Relaxed crystal structures

Cu2HgSnTe2Se2 (Fmm2), relaxed in r2SCAN+rVV10:
{"group": "Fmm2", "cell": {"a": 8.526, "b": 8.552, "c": 11.838}, "sites": [["Cu", "8b", 0.25, 0.25, 0], ["Hg", "4a", 0, 0, 0.232], ["Sn", "4a", 0, 0, 0.7313], ["Te", "8c", 0, 0.2473, 0.8822], ["Se", "8d", 0.2427, 0, 0.5974]]}

Cu2ZnSnTe2Se2 (Fmm2), relaxed in r2SCAN+rVV10:
{"group": "Fmm2", "cell": {"a": 8.273, "b": 8.374, "c": 11.744}, "sites": [["Cu", "8b", 0.25, 0.25, 0], ["Zn", "4a", 0, 0, 0.2275], ["Sn", "4a", 0, 0, 0.7328], ["Te", "8c", 0, 0.2632, 0.8743], ["Se", "8d", 0.2571, 0, 0.6029]]}
